Relaxed structures from a DFT study of atomic H adsorbed on Ru/Si-terminated CsCl-type RuSi(110) precovered with 1.2 dmbd per nm²

They can include metastable forms and reference structures, such as a clean host or a free molecule. Learned potentials proposed many of the starting structures, and made any amorphous part.

A slab (C12H21Ru56Si56), relaxed in rev-vdW-DF2 with the first 56 atoms held:
145
Lattice="14.3579 0 0 -4.786 11.8446 0 0 0 22.5" pbc="T T F"
Si 3.59 0 6
Si 10.768 0 6
Ru 1.196 0.846 6
Ru 8.375 0.846 6
Si 5.982 1.692 6
Si 13.161 1.692 6
Ru 3.59 2.538 6
Ru 10.768 2.538 6
Si 1.196 3.384 6
Si 8.375 3.384 6
Ru -1.196 4.23 6
Ru 5.982 4.23 6
Si 3.59 5.076 6
Si 10.768 5.076 6
Ru 1.196 5.922 6
Ru 8.375 5.922 6
Si -1.196 6.768 6
Si 5.982 6.768 6
Ru 3.59 7.614 6
Ru 10.768 7.614 6
Si 1.197 8.46 6
Si 8.375 8.46 6
Ru -1.196 9.306 6
Ru 5.982 9.306 6
Si -3.59 10.152 6
Si 3.59 10.152 6
Ru 1.197 10.999 6
Ru 8.375 10.999 6
Si 0 0 8.072
Si 7.179 0 8.072
Ru 4.786 0.846 8.072
Ru 11.965 0.846 8.072
Si 2.393 1.692 8.072
Si 9.572 1.692 8.072
Ru 0 2.538 8.072
Ru 7.179 2.538 8.072
Si 4.786 3.384 8.072
Si 11.965 3.384 8.072
Ru 2.393 4.23 8.072
Ru 9.572 4.23 8.072
Si 0 5.076 8.072
Si 7.179 5.076 8.072
Ru -2.393 5.922 8.072
Ru 4.786 5.922 8.072
Si 2.393 6.768 8.072
Si 9.572 6.768 8.072
Ru 0 7.614 8.072
Ru 7.179 7.614 8.072
Si -2.393 8.46 8.072
Si 4.786 8.46 8.072
Ru 2.393 9.306 8.072
Ru 9.572 9.306 8.072
Si 0 10.152 8.072
Si 7.179 10.152 8.072
Ru -2.393 10.999 8.072
Ru 4.786 10.999 8.072
Ru 1.183 0.895 10.13
Ru 8.363 0.888 10.125
Ru 3.607 2.502 10.136
Ru 10.781 2.5 10.141
Ru -1.19 4.194 10.138
Ru 6.015 4.164 10.137
Ru 1.166 5.923 10.072
Ru 8.349 5.929 10.076
Ru 3.592 7.616 10.065
Ru 10.795 7.576 10.091
Ru -1.174 9.313 10.079
Ru 6.015 9.31 10.079
Ru 1.17 11.06 10.127
Ru 8.349 11.067 10.127
Si 1.2 3.393 10.213
Si 8.374 3.381 10.201
Si 3.576 5.098 10.16
Si 10.728 5.071 10.165
Si -1.176 6.8 10.19
Si 5.977 6.788 10.184
Si 1.206 8.45 10.177
Si 8.377 8.447 10.177
Si -3.576 10.134 10.153
Si 3.603 10.133 10.156
Si -1.197 11.84 10.22
Si 5.986 11.835 10.217
Si 5.984 1.693 10.278
Si 13.164 1.7 10.269
Ru 2.396 4.305 12.113
Ru 9.536 4.277 12.115
Ru 4.784 5.919 12.095
Ru 0.017 7.639 12.126
Ru 7.178 7.618 12.134
Ru 2.4 9.302 12.097
Ru 9.574 9.302 12.08
Ru -2.412 10.943 12.113
Ru 4.776 10.937 12.11
Si 2.392 1.702 12.206
Si 9.559 1.672 12.214
Si 4.756 3.432 12.192
Si 11.948 3.428 12.169
Si 0.01 5.098 12.204
Si 7.161 5.096 12.222
Ru -2.385 5.908 12.176
Si 7.179 10.14 12.234
Si 0.002 10.152 12.234
Si -4.758 11.785 12.171
Si 2.424 11.781 12.172
Ru 4.776 0.87 12.348
Ru 0.009 2.5 12.35
Si 9.608 6.812 12.308
Si -2.428 8.428 12.325
Ru 11.957 0.881 12.351
Ru 7.197 2.473 12.36
Si 2.444 6.815 12.387
Si 4.752 8.417 12.356
H -2.403 5.96 13.816
C 4.371 1.337 14.5
C 11.554 1.356 14.506
C 6.772 3.129 14.473
C -0.414 3.154 14.464
C 5.686 0.819 14.56
C 12.871 0.842 14.562
C -0.288 1.746 14.559
C 6.889 1.719 14.56
H -1.381 3.649 14.574
H 5.805 3.624 14.581
H 4.177 2.4 14.665
H 11.359 2.418 14.672
H 0.419 3.751 14.846
H 1.902 10.714 14.818
H 9.093 10.739 14.815
H 8.48 0.228 14.859
H 1.308 0.263 14.855
H 3.583 0.68 14.871
H 10.769 0.698 14.879
H 7.603 3.719 14.867
H 0.15 10.711 15.101
H 7.342 10.732 15.105
H 8.93 1.921 15.204
H 1.755 1.959 15.192
C 1.066 11.307 15.215
C 8.256 11.331 15.215
C 0.947 1.22 15.26
C 8.119 1.185 15.265
H 7.885 1.027 16.333
H 0.718 1.065 16.33
H 1.243 11.454 16.295
H 8.437 11.477 16.295

A slab (C12H21Ru56Si56), relaxed in rev-vdW-DF2 with the first 56 atoms held:
145
Lattice="14.3579 0 0 -4.786 11.8446 0 0 0 22.5" pbc="T T F"
Si 3.59 0 6
Si 10.768 0 6
Ru 1.196 0.846 6
Ru 8.375 0.846 6
Si 5.982 1.692 6
Si 13.161 1.692 6
Ru 3.59 2.538 6
Ru 10.768 2.538 6
Si 1.196 3.384 6
Si 8.375 3.384 6
Ru -1.196 4.23 6
Ru 5.982 4.23 6
Si 3.59 5.076 6
Si 10.768 5.076 6
Ru 1.196 5.922 6
Ru 8.375 5.922 6
Si -1.196 6.768 6
Si 5.982 6.768 6
Ru 3.59 7.614 6
Ru 10.768 7.614 6
Si 1.197 8.46 6
Si 8.375 8.46 6
Ru -1.196 9.306 6
Ru 5.982 9.306 6
Si -3.59 10.152 6
Si 3.59 10.152 6
Ru 1.197 10.999 6
Ru 8.375 10.999 6
Si 0 0 8.072
Si 7.179 0 8.072
Ru 4.786 0.846 8.072
Ru 11.965 0.846 8.072
Si 2.393 1.692 8.072
Si 9.572 1.692 8.072
Ru 0 2.538 8.072
Ru 7.179 2.538 8.072
Si 4.786 3.384 8.072
Si 11.965 3.384 8.072
Ru 2.393 4.23 8.072
Ru 9.572 4.23 8.072
Si 0 5.076 8.072
Si 7.179 5.076 8.072
Ru -2.393 5.922 8.072
Ru 4.786 5.922 8.072
Si 2.393 6.768 8.072
Si 9.572 6.768 8.072
Ru 0 7.614 8.072
Ru 7.179 7.614 8.072
Si -2.393 8.46 8.072
Si 4.786 8.46 8.072
Ru 2.393 9.306 8.072
Ru 9.572 9.306 8.072
Si 0 10.152 8.072
Si 7.179 10.152 8.072
Ru -2.393 10.999 8.072
Ru 4.786 10.999 8.072
Ru 1.209 0.82 10.099
Ru 8.413 0.798 10.136
Ru 3.595 2.549 10.093
Ru 10.726 2.584 10.134
Ru 6 4.24 10.077
Ru -1.235 4.273 10.129
Ru 1.193 5.919 10.088
Ru 8.419 5.883 10.119
Ru 3.548 7.648 10.131
Ru 10.806 7.587 10.129
Ru -1.197 9.308 10.098
Ru 5.94 9.345 10.117
Ru 1.225 10.97 10.135
Ru 8.359 10.989 10.076
Si 5.979 1.714 10.156
Si 13.169 1.676 10.157
Si 1.196 3.393 10.171
Si 8.363 3.393 10.212
Si 3.595 5.07 10.178
Si -1.193 6.771 10.195
Si 5.989 6.76 10.164
Si 1.192 8.448 10.193
Si 8.379 8.476 10.163
Si -3.598 10.159 10.182
Si -1.201 11.84 10.18
Si 5.992 11.833 10.213
Si 10.768 5.077 10.268
Si 3.589 10.153 10.267
Ru 4.738 0.835 12.141
Ru 11.996 0.864 12.109
Ru 0 2.525 12.095
Ru 7.138 2.518 12.112
Ru 2.394 4.246 12.126
Ru 4.79 5.907 12.109
Ru 0.001 7.596 12.132
Ru 7.19 7.621 12.083
Ru 9.576 9.338 12.114
Si 7.133 0.038 12.195
Si 9.576 1.691 12.189
Si 2.353 1.754 12.208
Si 12 3.352 12.196
Si 0.01 5.05 12.235
Si 7.16 5.076 12.237
Si 2.4 6.763 12.247
Si 9.542 6.827 12.161
Si 4.829 8.407 12.158
Si 0.01 10.13 12.195
Si 7.2 10.164 12.244
Ru -2.343 10.995 12.168
Si 4.767 3.38 12.339
Ru 9.567 4.251 12.349
Ru 11.944 5.928 12.339
Si -2.397 8.473 12.254
Ru 2.396 9.309 12.337
Si 0.023 0.016 12.351
Ru 4.783 10.961 12.351
H 3.321 0.413 13.296
C 9.915 3.668 14.493
C -1.992 5.397 14.485
C 1.972 9.837 14.483
C 4.427 11.556 14.492
H 8.26 0.228 14.627
H 10.869 3.154 14.632
H 12.534 4.327 14.623
C 9.832 5.081 14.556
C 11.063 5.95 14.553
C 3.272 9.278 14.551
C 4.506 10.143 14.555
H 1.808 10.908 14.624
H 8.291 6.636 14.814
H 4.207 7.298 14.812
H 10.12 7.927 14.814
H 6.041 8.583 14.822
H 10.073 0.269 14.872
H 9.055 3.109 14.873
H -1.175 6.013 14.87
H 1.152 9.223 14.865
H 7.749 4.973 15.122
H 2.461 7.359 15.126
H -2.492 7.873 15.127
H 6.589 10.245 15.124
C 8.599 5.662 15.221
C 10.931 7.304 15.221
C 3.399 7.924 15.219
C 5.736 9.56 15.225
H 8.805 5.797 16.298
H 10.729 7.154 16.296
H 3.601 8.073 16.294
H 5.529 9.43 16.302

A slab (C12H20Ru56Si56), relaxed in rev-vdW-DF2 with the first 56 atoms held:
144
Lattice="14.3579 0 0 -4.786 11.8446 0 0 0 22.5" pbc="T T F"
Si 3.59 0 6
Si 10.768 0 6
Ru 1.196 0.846 6
Ru 8.375 0.846 6
Si 5.982 1.692 6
Si 13.161 1.692 6
Ru 3.59 2.538 6
Ru 10.768 2.538 6
Si 1.196 3.384 6
Si 8.375 3.384 6
Ru -1.196 4.23 6
Ru 5.982 4.23 6
Si 3.59 5.076 6
Si 10.768 5.076 6
Ru 1.196 5.922 6
Ru 8.375 5.922 6
Si -1.196 6.768 6
Si 5.982 6.768 6
Ru 3.59 7.614 6
Ru 10.768 7.614 6
Si 1.197 8.46 6
Si 8.375 8.46 6
Ru -1.196 9.306 6
Ru 5.982 9.306 6
Si -3.59 10.152 6
Si 3.59 10.152 6
Ru 1.197 10.999 6
Ru 8.375 10.999 6
Si 0 0 8.072
Si 7.179 0 8.072
Ru 4.786 0.846 8.072
Ru 11.965 0.846 8.072
Si 2.393 1.692 8.072
Si 9.572 1.692 8.072
Ru 0 2.538 8.072
Ru 7.179 2.538 8.072
Si 4.786 3.384 8.072
Si 11.965 3.384 8.072
Ru 2.393 4.23 8.072
Ru 9.572 4.23 8.072
Si 0 5.076 8.072
Si 7.179 5.076 8.072
Ru -2.393 5.922 8.072
Ru 4.786 5.922 8.072
Si 2.393 6.768 8.072
Si 9.572 6.768 8.072
Ru 0 7.614 8.072
Ru 7.179 7.614 8.072
Si -2.393 8.46 8.072
Si 4.786 8.46 8.072
Ru 2.393 9.306 8.072
Ru 9.572 9.306 8.072
Si 0 10.152 8.072
Si 7.179 10.152 8.072
Ru -2.393 10.999 8.072
Ru 4.786 10.999 8.072
Ru 1.192 0.843 10.094
Ru 8.42 0.809 10.116
Ru 10.809 2.51 10.127
Ru 3.549 2.567 10.127
Ru -1.192 4.232 10.094
Ru 5.939 4.266 10.116
Ru 1.231 5.879 10.128
Ru 8.354 5.911 10.072
Ru 3.63 7.566 10.132
Ru 10.771 7.599 10.078
Ru -1.2 9.322 10.078
Ru 5.942 9.355 10.131
Ru 1.217 11.009 10.072
Ru 8.341 11.042 10.128
Si 5.984 1.679 10.163
Si 13.167 1.7 10.201
Si 1.19 3.376 10.201
Si 8.374 3.396 10.164
Si 10.766 5.09 10.181
Si -1.207 6.773 10.18
Si 5.992 6.757 10.212
Si 8.388 8.447 10.16
Si 1.184 8.474 10.16
Si -3.579 10.147 10.18
Si 3.581 10.163 10.213
Si -1.194 11.831 10.181
Si 10.771 0.002 10.269
Si 3.587 5.074 10.269
Ru 4.787 0.823 12.107
Ru 0 2.536 12.137
Ru 7.18 2.537 12.084
Ru 9.57 4.255 12.108
Ru -2.392 5.923 12.129
Ru -0.012 7.632 12.099
Ru 7.209 7.636 12.107
Ru 2.361 9.284 12.107
Ru 9.583 9.29 12.099
Ru -2.394 10.997 12.129
Si 2.394 1.673 12.245
Si 9.54 1.75 12.156
Si 4.819 3.326 12.156
Si 11.964 3.403 12.246
Si -0.015 5.098 12.237
Si 7.203 5.087 12.24
Si 2.349 6.799 12.194
Si 4.786 8.46 12.186
Si 7.222 10.121 12.193
Si -4.771 11.823 12.237
Si 2.368 11.832 12.241
Ru 11.952 0.854 12.338
Ru 2.401 4.226 12.336
Ru 4.786 5.887 12.35
Si 9.594 6.784 12.347
Si -2.394 8.46 12.303
Si -0.02 10.138 12.347
Ru 4.787 11.028 12.349
C 12.368 0.333 14.487
C 1.99 4.742 14.489
C 4.434 6.479 14.492
C 5.139 10.44 14.493
C 9.835 0.007 14.555
C 11.063 0.88 14.553
C 3.294 4.194 14.554
C 4.523 5.067 14.554
H 1.818 5.812 14.629
H 3.479 6.991 14.629
H 6.094 9.929 14.63
H 7.754 11.108 14.627
H 8.288 1.556 14.813
H 4.245 2.219 14.804
H 10.112 2.855 14.806
H 6.068 3.517 14.816
H 13.182 0.953 14.871
H 1.176 4.122 14.873
H 5.292 7.042 14.869
H 4.28 9.876 14.87
H 2.499 2.267 15.124
H 11.857 2.808 15.124
H 6.606 5.182 15.119
H 2.966 11.735 15.119
C 8.6 0.583 15.219
C 10.923 2.236 15.217
C 3.433 2.838 15.216
C 5.757 4.491 15.221
H 8.803 0.717 16.297
H 10.719 2.088 16.292
H 3.639 2.986 16.291
H 5.553 4.358 16.298
